Relaxed structures: P63/mmc Dy(10-10) on I41md NbP(103)

5 cells of Dy(10-10) on 4 of NbP(103), with [1-21-3] along [010]; the film is strained by +0.6% and −0.2% in the plane and −0.2% along its normal. The learned potential PET-MAD placed the film on the substrate, for up to three pairs of terminations. DFT then relaxed up to 6 Å on each side of the interface, with the rest of the substrate held and the rest of the film rigid, and the same atoms of each slab alone.

The strained slab of P63/mmc Dy(10-10) alone (Dy40), relaxed in r2SCAN+rVV10:
40
Lattice="6.6686 0 0 -3.3343 15.1653 0 0 0 24" pbc="T T F"
Dy 2.783 1.972 6.879
Dy 4.784 5.005 6.879
Dy 0.116 8.038 6.879
Dy 2.116 11.071 6.879
Dy -2.552 14.105 6.88
Dy 6.117 1.972 7.972
Dy 1.449 5.005 7.972
Dy 3.45 8.038 7.972
Dy -1.218 11.071 7.972
Dy 0.782 14.104 7.972
Dy 1.783 0.456 9.873
Dy 3.783 3.489 9.873
Dy -0.884 6.522 9.872
Dy 1.116 9.555 9.873
Dy 3.116 12.588 9.872
Dy 5.117 0.455 10.945
Dy 0.448 3.488 10.945
Dy 2.449 6.521 10.945
Dy 4.45 9.554 10.945
Dy -0.219 12.588 10.945
Dy 2.783 1.972 13.08
Dy 4.784 5.005 13.08
Dy 0.115 8.038 13.08
Dy 2.116 11.071 13.08
Dy -2.552 14.104 13.08
Dy 6.115 1.97 14.157
Dy 1.447 5.003 14.157
Dy 3.447 8.037 14.157
Dy -1.221 11.07 14.157
Dy 0.78 14.103 14.157
Dy 1.778 0.447 16.137
Dy 3.779 3.48 16.137
Dy -0.89 6.513 16.137
Dy 1.111 9.546 16.137
Dy 3.112 12.58 16.137
Dy 5.113 0.451 17.239
Dy 0.445 3.484 17.239
Dy 2.446 6.517 17.239
Dy 4.446 9.551 17.239
Dy -0.222 12.584 17.239
